Relaxed surfaces of Ti5Si3 (P63/mcm)

Miller indices refer to the conventional cell with roughly a = 7.5 Å, c = 5.2 Å. A slab's termination, or an adsorbate's site, needn't be the most stable one. Unless it was free, the lattice is the bulk crystal's, which may come from another functional.

A (11-22) slab (30 Si and 50 Ti atoms), relaxed in r2SCAN:
80
Lattice="9.0306 0 0 0 12.8944 0 0 0 24.3239" pbc="T T F"
Si 6.08 0 7.484
Ti 1.5 1.617 7.686
Si 5.376 3.909 7.721
Si 5.376 8.985 7.721
Ti 1.5 11.277 7.686
Ti 7.273 2.228 7.829
Ti 7.273 10.667 7.829
Ti 2.836 4.291 7.914
Ti 2.836 8.603 7.914
Si 0.299 3.891 8.099
Si 0.299 9.004 8.099
Ti 5.172 6.447 8.175
Ti 0.49 6.447 8.348
Si 8.636 0 8.353
Ti 4.381 1.608 8.54
Ti 4.381 11.287 8.54
Si 2.882 6.447 9.381
Ti 7.338 4.827 9.504
Ti 7.338 8.067 9.504
Si 2.431 2.544 9.869
Si 2.431 10.35 9.869
Ti 2.073 0 10.022
Ti 8.844 2.096 9.985
Ti 8.844 10.798 9.985
Ti 6.57 0 10.094
Ti 4.307 4.345 10.085
Ti 4.307 8.549 10.085
Si 6.256 2.534 10.246
Si 6.256 10.36 10.246
Ti 1.312 4.817 10.597
Ti 1.312 8.078 10.597
Si 5.768 6.447 10.736
Si 8.911 0 11.557
Ti 4.308 1.612 11.651
Ti 4.308 11.282 11.651
Si 8.367 3.895 11.894
Si 8.367 8.999 11.894
Ti 8.102 6.447 12.138
Ti 1.272 2.137 12.162
Ti 5.787 4.27 12.162
Ti 3.472 6.447 12.186
Ti 5.787 8.624 12.162
Ti 1.272 10.758 12.162
Si 3.207 3.895 12.43
Si 3.207 8.999 12.43
Ti 7.266 1.612 12.673
Ti 7.266 11.282 12.673
Si 2.663 0 12.767
Si 5.806 6.447 13.588
Ti 1.231 4.817 13.727
Ti 1.231 8.078 13.727
Si 5.318 2.534 14.078
Si 5.318 10.36 14.078
Ti 5.004 0 14.23
Ti 7.267 4.345 14.239
Ti 7.267 8.549 14.239
Ti 0.471 0 14.302
Ti 2.73 2.096 14.339
Ti 2.73 10.798 14.339
Si 0.112 2.544 14.455
Si 0.112 10.35 14.455
Ti 4.236 4.827 14.82
Ti 4.236 8.067 14.82
Si 8.693 6.447 14.943
Ti 7.193 1.608 15.784
Ti 7.193 11.287 15.784
Si 2.938 0 15.971
Ti 2.054 6.447 15.976
Ti 6.402 6.447 16.149
Si 2.244 3.891 16.225
Si 2.244 9.004 16.225
Ti 8.738 4.291 16.41
Ti 8.738 8.603 16.41
Ti 4.301 2.228 16.495
Ti 4.301 10.667 16.495
Ti 1.044 1.617 16.638
Si 6.198 3.909 16.603
Si 6.198 8.985 16.603
Ti 1.044 11.277 16.638
Si 5.494 0 16.84

A (21-31) slab (30 Si and 50 Ti atoms), relaxed in r2SCAN:
80
Lattice="9.0306 0 0 2.7185 12.3512 0 0 0 25.0741" pbc="T T F"
Ti 5.945 2.636 7.507
Si 7.242 11.327 7.454
Ti 9.041 2.214 7.778
Ti 4.423 7.302 7.761
Si 9.914 4.605 8.048
Si 7.012 7.413 8.053
Ti 2.215 0.037 8.213
Ti 6.855 0.046 8.242
Si 4.679 4.82 8.197
Si 1.931 7.774 8.272
Ti 8.849 9.407 8.276
Ti 7.291 4.723 8.406
Ti 2.76 2.965 8.529
Ti 5.705 9.506 8.724
Ti 2.785 10.254 8.751
Si 4.503 1.099 8.883
Ti 8.886 6.493 9.497
Si 7.377 2.358 9.6
Ti 2.762 5.744 9.679
Ti 7.262 11.137 10.04
Si 3.776 8.251 10.14
Ti 9.055 0.559 10.322
Ti 5.115 3.529 10.346
Ti 5.713 6.595 10.26
Si 9.88 10.911 10.252
Ti 9.623 3.617 10.405
Si 7.589 8.575 10.41
Si 4.662 11.215 10.417
Ti 10.223 8.36 10.713
Ti 2.961 1.367 10.947
Ti 5.944 0.711 11.064
Si 7.421 4.874 11.064
Si 10.241 5.937 11.729
Ti 2.758 10.065 11.815
Ti 5.73 9.325 11.988
Ti 7.409 2.474 12.192
Si 0.986 2.111 12.417
Ti 2.863 4.131 12.474
Ti 3.57 7.196 12.519
Si 6.762 11.872 12.461
Si 4.813 2.506 12.613
Ti 8.004 7.182 12.555
Ti 8.711 10.246 12.601
Si 10.588 12.266 12.657
Ti 4.165 11.903 12.882
Ti 5.844 5.052 13.086
Ti 8.817 4.312 13.259
Si 10.364 8.44 13.345
Ti 2.912 1.315 14.01
Si 4.153 9.503 14.01
Ti 5.895 0.659 14.127
Ti 1.351 6.017 14.361
Si 6.912 3.162 14.657
Si 3.985 5.803 14.664
Ti 6.459 10.848 14.728
Ti 10.982 10.76 14.669
Ti 8.831 1.468 14.752
Si 1.694 3.466 14.822
Ti 5.861 7.783 14.814
Si 7.798 6.126 14.934
Ti 4.312 3.241 15.034
Ti 8.812 8.633 15.395
Si 4.197 12.019 15.474
Ti 2.688 7.884 15.577
Si 4.353 0.927 16.192
Ti 8.789 4.124 16.323
Ti 5.87 4.871 16.35
Ti 8.814 11.412 16.545
Ti 4.283 9.654 16.668
Ti 2 1.98 16.832
Ti 2.725 4.971 16.798
Si 9.644 6.603 16.802
Ti 6.64 1.989 16.861
Si 6.895 9.557 16.877
Si 4.562 6.964 17.022
Si 10.691 9.772 17.026
Ti 7.151 7.076 17.313
Ti 11.564 12.163 17.296
Si 4.332 3.05 17.62
Ti 5.629 11.741 17.567

A (10-12) slab (30 Si and 50 Ti atoms), relaxed in r2SCAN:
80
Lattice="7.4446 0 0 0 13.8707 0 0 0 26.0663" pbc="T T F"
Si 1.464 4.702 7.55
Si 2.258 11.637 7.55
Ti 7.264 6.632 7.826
Ti 3.903 13.567 7.826
Ti 6.678 3.719 8.08
Ti 4.488 10.654 8.08
Si 4.576 2.241 8.16
Si 6.59 9.176 8.16
Ti 1.927 2.387 8.455
Ti 1.795 9.323 8.455
Ti 3.842 4.689 8.564
Ti 7.325 11.625 8.564
Si 2.237 6.789 8.946
Si 1.486 13.724 8.946
Ti 6.517 0.793 9.027
Ti 4.65 7.728 9.027
Si 5.981 5.609 9.762
Si 5.186 12.545 9.762
Ti 3.666 0.783 10.21
Ti 0.905 4.77 10.18
Ti 0.056 7.718 10.21
Ti 2.817 11.705 10.18
Si 2.936 3.3 10.68
Ti 5.575 3.265 10.686
Si 0.786 10.235 10.68
Ti 5.592 10.201 10.686
Ti 3.672 5.782 11
Ti 0.05 12.717 11
Ti 0.924 1.789 11.2
Ti 2.798 8.724 11.2
Si 5.975 0.92 11.592
Si 5.192 7.856 11.592
Si 1.458 6.609 12.149
Si 2.264 13.544 12.149
Ti 6.513 5.731 12.47
Ti 4.654 12.666 12.47
Ti 3.732 1.761 12.633
Ti 7.435 8.697 12.633
Ti 1.864 4.239 13.033
Si 4.503 4.239 13.033
Ti 1.858 11.174 13.033
Si 6.664 11.174 13.033
Ti 3.732 6.716 13.434
Ti 7.435 13.651 13.434
Ti 6.513 2.746 13.596
Ti 4.654 9.682 13.596
Si 1.458 1.868 13.918
Si 2.264 8.804 13.918
Si 5.192 0.622 14.474
Si 5.975 7.557 14.474
Ti 0.924 6.689 14.866
Ti 2.798 13.624 14.866
Ti 3.672 2.696 15.066
Ti 0.05 9.631 15.066
Si 2.936 5.177 15.387
Ti 5.575 5.212 15.381
Si 0.786 12.113 15.387
Ti 5.592 12.147 15.381
Ti 0.056 0.759 15.856
Ti 0.905 3.707 15.886
Ti 3.666 7.695 15.856
Ti 2.817 10.643 15.886
Si 5.981 2.868 16.305
Si 5.186 9.803 16.305
Ti 4.65 0.749 17.039
Ti 6.517 7.685 17.039
Si 2.237 1.688 17.121
Si 1.486 8.624 17.121
Ti 3.842 3.788 17.503
Ti 7.325 10.723 17.503
Ti 1.927 6.09 17.611
Ti 1.795 13.025 17.611
Si 4.576 6.236 17.906
Si 6.59 13.172 17.906
Ti 6.678 4.758 17.986
Ti 4.488 11.694 17.986
Ti 7.264 1.846 18.241
Ti 3.903 8.781 18.241
Si 1.464 3.775 18.516
Si 2.258 10.711 18.516

A (10-10) slab (12 Si and 20 Ti atoms), relaxed in r2SCAN:
32
Lattice="5.1118 0 0 0 7.4446 0 0 0 26.2005" pbc="T T F"
Si 1.278 2.253 7.356
Si 3.834 5.192 7.356
Ti 0 0 7.73
Ti 2.556 0 7.73
Ti 3.834 2.78 8.22
Ti 1.278 4.664 8.22
Si 3.834 0.827 9.856
Ti 1.278 1.862 9.903
Ti 3.834 5.583 9.903
Si 1.278 6.618 9.856
Ti 3.834 2.795 11.492
Ti 1.278 4.65 11.492
Ti 0 0 12.008
Ti 2.556 0 12.008
Si 1.278 2.268 12.41
Si 3.834 5.176 12.41
Si 3.834 1.454 13.79
Si 1.278 5.991 13.79
Ti 0 3.722 14.193
Ti 2.556 3.722 14.193
Ti 1.278 0.928 14.709
Ti 3.834 6.517 14.709
Ti 3.834 1.86 16.298
Si 1.278 2.895 16.344
Si 3.834 4.549 16.344
Ti 1.278 5.584 16.298
Ti 1.278 0.942 17.98
Ti 3.834 6.503 17.98
Ti 0 3.722 18.47
Ti 2.556 3.722 18.47
Si 3.834 1.47 18.845
Si 1.278 5.975 18.845

A (22-41) slab (36 Si and 60 Ti atoms), relaxed in r2SCAN:
96
Lattice="12.6469 0 0 6.0735 11.0931 0 0 0 25.193" pbc="T T F"
Si 3.59 5.176 7.518
Ti 5.799 8.382 7.536
Si 6.273 0.672 7.57
Ti 4.754 2.791 7.929
Si 2.395 1.449 7.97
Ti 7.795 2.758 7.99
Ti 6.127 5.444 7.969
Ti 12.514 2.043 8.223
Ti 7.88 9.985 8.225
Si 18.082 10.685 8.456
Ti 14.477 6.749 8.756
Ti 12.887 9.482 8.77
Si 7.722 7.414 8.925
Si 8.367 0.466 9.032
Ti 14.503 3.748 8.978
Si 4.375 7.084 9.038
Ti 10.24 10.975 8.983
Si 10.286 3.171 9.089
Ti 15.874 9.387 9.146
Ti 8.763 5.16 9.628
Ti 11.993 5.223 9.582
Ti 10.303 8.009 9.566
Si 6.424 3.797 9.783
Ti 6.089 1.235 10.09
Ti 4.011 4.742 10.061
Si 3.642 2.168 10.228
Ti 10.828 0.875 10.318
Ti 1.301 0.783 10.367
Ti 5.983 9.08 10.376
Si 12.648 2.942 10.703
Si 8.689 9.721 10.729
Ti 8.296 2.388 10.827
Ti 6.079 6.143 10.807
Si 14.302 5.516 10.932
Si 11.666 9.883 10.919
Ti 12.921 7.659 11.249
Ti 14.34 10.447 11.331
Si 10.545 6.254 11.393
Ti 16.06 7.572 11.352
Ti 10.328 3.65 11.713
Ti 8.16 7.321 11.67
Si 7.925 4.7 12.034
Ti 4.024 0.54 12.203
Ti 2.401 3.284 12.183
Ti 5.551 3.293 12.298
Si 6.737 1.078 12.582
Si 9.793 1.223 12.611
Ti 12.415 4.831 12.585
Si 4.167 5.395 12.558
Si 5.789 7.998 12.635
Ti 10.188 8.562 12.608
Ti 17.051 10.1 12.895
Ti 12.505 1.76 12.99
Ti 7.555 10.109 13.01
Si 14.678 8.693 13.159
Ti 14.443 6.073 13.523
Ti 12.274 9.744 13.48
Ti 6.543 5.822 13.841
Si 12.058 7.14 13.8
Ti 8.263 2.946 13.862
Ti 9.682 5.735 13.944
Si 10.936 3.511 14.274
Si 8.301 7.878 14.261
Ti 16.523 7.251 14.386
Ti 14.307 11.005 14.366
Si 13.914 3.673 14.464
Si 9.954 10.452 14.49
Ti 2.582 1.518 14.826
Ti 3.973 4.314 14.817
Ti 5.701 1.425 14.875
Si 0.24 0.133 14.965
Ti 10.441 1.066 15.103
Ti 5.945 8.652 15.132
Si 16.179 9.597 15.41
Ti 12.3 5.385 15.627
Ti 10.61 8.171 15.611
Ti 13.84 8.234 15.565
Ti 6.729 4.006 16.048
Si 12.317 10.222 16.104
Si 8.162 1.835 16.161
Ti 12.362 2.419 16.21
Si 5.58 6.31 16.155
Ti 8.1 9.645 16.215
Si 14.881 5.98 16.268
Ti 9.716 3.911 16.423
Ti 8.126 6.644 16.437
Si 4.521 2.708 16.737
Ti 4.015 0.258 16.97
Ti 2.076 3.408 16.968
Si 1.487 0.851 17.223
Ti 16.476 7.95 17.224
Ti 14.807 10.635 17.203
Ti 17.848 10.602 17.264
Si 10.256 1.629 17.623
Ti 4.157 5.011 17.657
Si 6.366 8.218 17.675

A (21-32) slab (36 Si and 60 Ti atoms), relaxed in r2SCAN:
96
Lattice="9.0306 0 0 3.2436 15.4044 0 0 0 25.6634" pbc="T T F"
Si 1.215 4.575 7.394
Ti 2.138 0.149 7.771
Ti 3.111 2.95 8.099
Si 4.765 8.059 8.117
Ti 4.999 10.622 8.054
Si 7.429 10.968 8.127
Ti 9.162 2.345 8.172
Ti 3.057 6.107 8.225
Si 5.089 13.172 8.644
Ti 7.719 13.458 8.555
Si 4.426 0.821 8.722
Ti 6.162 5.868 8.659
Ti 9.225 6.594 8.928
Si 10.238 13.377 9.174
Ti 6.105 2.714 9.317
Ti 6.958 8.849 9.381
Ti 2.446 8.853 9.375
Si 8.083 4.338 9.516
Ti 3.273 14.992 9.738
Si 4.283 4.51 9.837
Ti 9.271 11.029 9.787
Ti 3.201 11.766 9.771
Si 1.721 1.524 9.872
Ti 1.67 4.139 9.937
Ti 6.306 14.72 10.409
Ti 4.709 7.011 10.53
Si 4.654 9.665 10.509
Ti 6.074 0.055 10.57
Si 2.089 6.657 10.601
Ti 6.307 11.609 10.57
Si 7.314 6.833 10.831
Ti 3.899 2.308 11.087
Ti 8.415 2.323 11.076
Si 8.278 13.12 11.149
Ti 9.233 8.39 11.531
Ti 6.174 4.542 11.554
Si 10.906 10.327 11.558
Si 4.4 13.354 11.557
Ti 9.224 5.261 11.705
Ti 10.855 12.925 11.669
Si 8.032 0.064 12.24
Ti 1.625 0.469 12.247
Si 1.579 3.116 12.317
Ti 3.279 8.247 12.282
Ti 6.264 8.98 12.419
Ti 3.227 5.071 12.456
Si 4.216 0.281 12.585
Ti 4.086 11.145 12.835
Ti 8.539 11.176 12.828
Si 5.165 6.636 13.078
Ti 6.154 1.846 13.208
Ti 6.36 13.341 13.244
Si 7.802 3.801 13.346
Ti 7.755 6.448 13.417
Si 10.379 6.853 13.423
Ti 9.345 14.075 13.382
Ti 9.188 1.656 13.958
Ti 10.799 9.396 13.994
Ti 3.207 2.374 14.11
Si 8.224 8.967 14.106
Si 10.749 11.994 14.105
Ti 3.391 13.931 14.133
Si 4.346 9.201 14.515
Ti 5.482 4.609 14.577
Ti 9.996 4.594 14.587
Si 2.067 0.084 14.832
Si 7.291 0.26 15.063
Ti 3.306 6.862 15.094
Ti 6.317 10.712 15.093
Ti 7.915 15.31 15.134
Si 7.971 12.656 15.155
Ti 6.319 7.601 15.254
Ti 7.711 2.778 15.726
Si 5.097 2.406 15.826
Si 7.659 5.392 15.792
Ti 9.351 7.329 15.926
Ti 9.423 10.555 15.892
Ti 3.353 11.292 15.877
Si 1.298 2.578 16.148
Ti 3.275 4.203 16.347
Ti 5.666 13.472 16.283
Ti 10.178 13.468 16.288
Si 2.386 8.944 16.489
Ti 0.156 0.323 16.735
Si 4.955 6.096 16.941
Ti 3.218 1.048 17.005
Si 7.536 9.149 17.02
Ti 4.905 8.863 17.109
Ti 6.323 0.809 17.438
Ti 9.249 4.572 17.492
Si 5.196 11.353 17.536
Si 7.859 14.262 17.547
Ti 6.27 3.967 17.565
Ti 7.625 11.699 17.61
Ti 7.242 6.767 17.892
Si 8.165 2.342 18.269

A (31-40) slab (36 Si and 60 Ti atoms), relaxed in r2SCAN:
96
Lattice="5.1118 0 0 0 26.8418 0 0 0 26.0571" pbc="T T F"
Si 3.834 23.73 7.342
Ti 3.834 16.425 8.219
Ti 3.834 21.394 8.222
Ti 1.278 23.022 8.189
Si 1.278 17.272 8.317
Ti 2.563 25.832 8.286
Ti 5.104 25.832 8.286
Si 1.278 1.251 8.438
Si 3.834 18.922 8.74
Si 3.834 8.091 8.811
Ti 2.621 10.334 8.939
Ti 5.046 10.334 8.939
Ti 1.278 19.845 8.982
Si 3.834 4.054 9.148
Ti 3.834 13.148 9.134
Ti 3.834 1.543 9.395
Ti 1.278 15.045 9.547
Si 1.278 12.466 9.641
Ti 1.278 3.372 9.856
Ti 2.585 6.146 10.03
Ti 5.083 6.146 10.03
Ti 3.834 23.582 9.972
Si 1.278 8.455 10.171
Si 1.278 24.56 10.167
Si 3.834 15.278 10.437
Ti 2.559 17.55 10.615
Ti 5.109 17.55 10.615
Si 3.834 26.135 10.551
Ti 1.278 0.297 10.833
Ti 3.834 20.365 10.853
Si 3.834 11.309 10.99
Ti 1.278 22.186 11.148
Ti 3.834 8.801 11.345
Si 1.278 19.658 11.538
Ti 3.834 3.836 11.706
Ti 1.278 10.568 11.679
Ti 2.557 13.445 11.812
Ti 5.11 13.445 11.812
Si 1.278 4.87 11.919
Si 1.278 15.728 12.03
Si 3.834 6.436 12.328
Si 3.834 22.499 12.282
Ti 2.558 24.791 12.447
Ti 5.11 24.791 12.447
Ti 1.278 7.455 12.536
Ti 3.834 0.777 12.599
Si 3.834 18.515 12.709
Ti 1.278 2.578 13.031
Ti 3.834 16.004 13.027
Si 1.278 0.068 13.348
Ti 3.834 11.128 13.522
Ti 1.278 17.806 13.458
Ti 0.002 20.634 13.61
Ti 2.554 20.634 13.61
Si 1.278 12.147 13.729
Si 1.278 22.926 13.775
Si 3.834 2.855 14.027
Si 3.834 13.713 14.138
Ti 0.001 5.138 14.245
Ti 2.554 5.138 14.245
Ti 3.834 8.015 14.378
Ti 1.278 14.747 14.351
Si 3.834 25.767 14.519
Ti 1.278 9.782 14.712
Ti 3.834 23.238 14.909
Si 1.278 7.274 15.067
Ti 3.834 18.285 15.224
Ti 1.278 25.06 15.204
Ti 0.003 1.033 15.442
Ti 2.553 1.033 15.442
Si 1.278 19.289 15.507
Si 1.278 3.304 15.62
Si 3.834 10.128 15.886
Si 3.834 20.864 15.89
Ti 0.029 12.437 16.028
Ti 2.527 12.437 16.028
Ti 1.278 21.843 16.085
Ti 3.834 15.21 16.201
Si 3.834 6.117 16.416
Ti 3.834 3.538 16.51
Ti 1.278 17.04 16.662
Ti 1.278 5.435 16.924
Si 1.278 14.529 16.909
Ti 0.065 8.249 17.118
Ti 2.491 8.249 17.118
Ti 3.834 25.58 17.075
Si 1.278 10.492 17.246
Si 1.278 26.503 17.318
Si 3.834 17.332 17.62
Si 3.834 1.311 17.74
Ti 1.278 2.158 17.838
Ti 0.007 19.592 17.772
Ti 2.548 19.592 17.772
Ti 1.278 24.031 17.835
Ti 3.834 22.403 17.868
Si 1.278 21.694 18.715
